Relaxed crystal structures

ZnGa2GeN4 (I-4), relaxed in r2SCANh:
{"group": "I-4", "cell": {"a": 4.473, "c": 8.996}, "sites": [["Ga", "2a", 0, 0, 0], ["Ge", "2b", 0, 0, 0.5], ["Ga", "2c", 0, 0.5, 0.25], ["Zn", "2d", 0, 0.5, 0.75], ["N", "8g", 0.2499, 0.2666, 0.1187]]}

CuGaGe2N4 (I-4), relaxed in r2SCANh:
{"group": "I-4", "cell": {"a": 4.486, "c": 8.768}, "sites": [["Ge", "2a", 0, 0, 0], ["Ga", "2b", 0, 0, 0.5], ["Ge", "2c", 0, 0.5, 0.25], ["Cu", "2d", 0, 0.5, 0.75], ["N", "8g", 0.2213, 0.2624, 0.1199]]}

CuGa2PN4 (I-4), relaxed in r2SCANh:
{"group": "I-4", "cell": {"a": 4.318, "c": 8.859}, "sites": [["Ga", "2a", 0, 0, 0], ["P", "2b", 0, 0, 0.5], ["Ga", "2c", 0, 0.5, 0.25], ["Cu", "2d", 0, 0.5, 0.75], ["N", "8g", 0.2664, 0.2924, 0.1083]]}

CuGaSi2N4 (I-4), relaxed in r2SCANh:
{"group": "I-4", "cell": {"a": 4.374, "c": 8.34}, "sites": [["Si", "2a", 0, 0, 0], ["Ga", "2b", 0, 0, 0.5], ["Si", "2c", 0, 0.5, 0.25], ["Cu", "2d", 0, 0.5, 0.75], ["N", "8g", 0.1985, 0.261, 0.1203]]}

CuGa2PN4 (I-4), relaxed in r2SCAN:
{"group": "I-4", "cell": {"a": 4.329, "c": 8.871}, "sites": [["Ga", "2a", 0, 0, 0], ["P", "2b", 0, 0, 0.5], ["Ga", "2c", 0, 0.5, 0.25], ["Cu", "2d", 0, 0.5, 0.75], ["N", "8g", 0.2671, 0.2917, 0.1086]]}

ZnGa2GeN4 (P-42m), relaxed in r2SCANh:
{"group": "P-42m", "cell": {"a": 4.503, "c": 4.431}, "sites": [["Zn", "1a", 0, 0, 0], ["Ge", "1d", 0.5, 0.5, 0], ["Ga", "2f", 0.5, 0, 0.5], ["N", "4n", 0.2625, 0.2625, 0.249]]}
